Relaxed surfaces of NiPdSi2 (Pmc21)

Miller indices refer to the conventional cell with roughly a = 3.4 Å, b = 5.9 Å, c = 5.4 Å. A slab's termination, or an adsorbate's site, needn't be the most stable one. Unless it was free, the lattice is the bulk crystal's, which may come from another functional.

A (110) slab with H added as an adsorbate (1 H, 6 Ni, 6 Pd and 12 Si atoms), relaxed in RPBE with the first 14 atoms held:
25
Lattice="5.4515 0 0 0 6.8814 0 0 0 22.2642" pbc="T T F"
Si 4.489 3.073 6.12
Si 3.621 6.746 6.161
Pd 2.702 4.545 6.836
Ni 5.401 1.134 6.98
Pd 5.381 5.279 7.117
Ni 2.788 1.783 7.174
Si 0.967 3.097 7.752
Si 1.707 6.741 7.883
Si 4.4 1.639 8.948
Si 3.662 5.287 8.978
Ni 5.437 6.596 9.744
Pd 2.653 3.11 9.753
Ni 2.711 0.285 10.02
Pd 5.379 3.771 10.011
Si 0.945 1.604 10.766
Si 1.68 5.238 10.808
Si 4.439 0.15 11.945
Si 3.667 3.776 12.011
Ni 0.049 5.085 12.546
Pd 2.632 1.604 12.696
Ni 2.67 5.74 12.779
Pd 5.423 2.326 12.874
Si 1.733 3.82 13.622
Si 0.915 0.086 13.683
H 0.506 0.101 15.131

A (111) slab (10 Ni, 10 Pd and 20 Si atoms), relaxed in r2SCAN with the first 12 atoms held:
40
Lattice="6.3435 0 0 1.7901 6.5386 0 0 0 26.8317" pbc="T T F"
Si 2.324 4.724 11.26
Ni 6.343 5.003 11.986
Pd 5.413 2.382 12.277
Si 3.047 2.844 13.062
Pd 1.346 1.059 13.221
Si 5.323 0.156 13.345
Si 4.601 5.701 13.322
Ni 2.276 4.958 13.551
Si 6.878 3.477 13.829
Ni 4.553 3.757 14.555
Pd 3.623 1.136 14.845
Si 1.257 1.597 15.631
Pd 2.348 4.607 7.482
Si 6.444 5.222 7.903
Si 2.487 2.304 8.072
Pd 4.774 3.403 8.223
Si 6.43 1.636 8.252
Ni 4.099 0.765 8.529
Si 4.061 5.87 8.602
Ni 1.762 6.229 9.455
Pd 7.151 3.626 9.751
Si 4.824 4.084 10.497
Pd 3.113 2.311 10.659
Si 4.583 0.411 10.767
Si 0.773 1.395 10.764
Ni 4.064 6.197 10.976
Pd 7.685 6.377 15.797
Si 2.84 4.508 15.929
Si 5.351 5.448 15.923
Ni 6.853 3.731 16.128
Si 5.104 2.24 16.35
Ni 2.788 2.548 17.067
Pd 3.671 6.442 17.337
Si 5.925 0.484 18.312
Pd 5.962 5.342 18.339
Ni 5.281 2.703 18.487
Si 3.612 4.262 18.542
Si 1.24 3.677 18.568
Si 3.547 1.179 18.887
Ni 1.331 1.602 19.174

A (011) slab (6 Ni, 6 Pd and 12 Si atoms), relaxed in r2SCAN with the first 8 atoms held:
24
Lattice="3.3698 0 0 0 7.9678 0 0 0 24.7242" pbc="T T F"
Pd 1.685 4.243 11.108
Ni 0 0.236 11.184
Si 1.685 6.636 11.262
Si 1.685 1.795 12.046
Si 0 3.75 12.846
Si 0 7.257 13.282
Ni 0 1.575 13.601
Pd 1.685 5.481 13.616
Pd 1.685 0.579 7.22
Si 1.685 3.023 7.299
Ni 0 4.607 7.377
Si 1.685 6.176 7.961
Si 0 0.107 8.806
Si 0 3.626 9.331
Pd 1.685 1.868 9.677
Ni 0 5.944 9.667
Pd 1.685 7.873 15.035
Ni 0 3.819 15.113
Si 1.685 2.283 15.322
Si 1.685 5.52 16.02
Si 0 7.398 16.985
Si 0 2.926 17.321
Ni 0 5.158 17.354
Pd 1.685 1.213 17.521
